Relaxed surfaces of ZnGeTeO6 (P312)

Miller indices refer to the conventional cell with roughly a = 5.1 Å, c = 4.6 Å. A slab's termination, or an adsorbate's site, needn't be the most stable one. Unless it was free, the lattice is the bulk crystal's, which may come from another functional.

A (0001) slab (6 Ge, 36 O, 6 Te and 6 Zn atoms), relaxed in r2SCAN:
54
Lattice="4.981 0 0 0 8.6274 0 0 0 27.8082" pbc="T T F"
Zn 4.977 8.618 8.023
O 0.929 1.612 8.282
O 3.463 2.679 8.317
O 0.637 4.281 8.335
O 3.422 5.989 8.306
O 0.968 7.027 8.275
O 3.107 8.617 8.267
Te 4.964 5.709 9.349
Te 2.515 1.481 9.393
Ge 4.967 2.914 9.354
Ge 2.513 7.151 9.385
O 4.155 1.487 10.411
O 1.572 2.784 10.426
O 1.609 5.868 10.411
O 4.129 7.152 10.396
O 1.758 8.609 10.355
O 4.226 4.296 10.453
Zn 2.482 4.33 11.626
Zn 0.002 8.612 11.683
O 0.876 1.547 12.864
O 3.396 2.774 12.856
O 0.712 4.295 12.855
O 3.364 5.875 12.859
O 0.913 7.097 12.866
O 3.191 8.605 12.866
Te 2.491 1.438 13.91
Ge 4.979 2.875 13.891
Te 0 5.751 13.898
Ge 2.493 7.189 13.917
O 4.108 1.562 14.949
O 1.577 2.783 14.942
O 4.28 4.291 14.942
O 1.615 5.861 14.944
O 4.076 7.087 14.952
O 1.779 8.609 14.953
Zn 2.488 4.298 16.125
Zn 0.008 0.017 16.183
O 0.882 1.554 17.397
O 3.343 2.839 17.412
O 3.316 5.8 17.397
O 0.919 7.098 17.382
O 3.245 8.609 17.355
O 0.733 4.296 17.453
Ge 4.958 2.838 18.423
Te 4.956 5.795 18.415
Te 2.507 1.395 18.459
Ge 2.505 7.228 18.454
O 4.05 1.675 19.502
O 1.522 2.713 19.534
O 4.364 4.304 19.541
O 1.561 5.926 19.527
O 4.009 6.993 19.491
O 1.853 8.594 19.473
Zn 2.495 4.304 19.785

A (0001) slab (3 Ge, 18 O, 3 Te and 3 Zn atoms), relaxed in r2SCAN with the first 9 atoms held:
27
Lattice="4.981 0 0 -2.4905 4.3137 0 0 0 26.5916" pbc="T T F"
O 0.873 1.552 11.646
O -1.583 2.782 11.646
O 0.71 4.294 11.646
Te 2.491 1.438 12.688
Ge 0 2.876 12.688
O -0.873 1.552 13.729
O 1.583 2.782 13.729
O -0.71 4.294 13.729
Zn 0 0 14.946
O 0.885 1.591 7.111
O -1.555 2.752 7.111
O 0.67 4.284 7.111
Te 2.491 1.438 8.086
Ge 0 2.876 8.089
O -0.877 1.543 9.207
O 1.593 2.783 9.207
O -0.716 4.302 9.207
Zn 0 0 10.183
O 0.767 1.495 16.354
O -1.579 2.902 16.354
O 0.812 4.23 16.354
Te 2.491 1.438 17.264
Ge 0 2.876 17.354
O -0.906 1.642 18.5
O 1.521 2.708 18.5
O -0.615 4.277 18.5
Zn 0 0 18.767
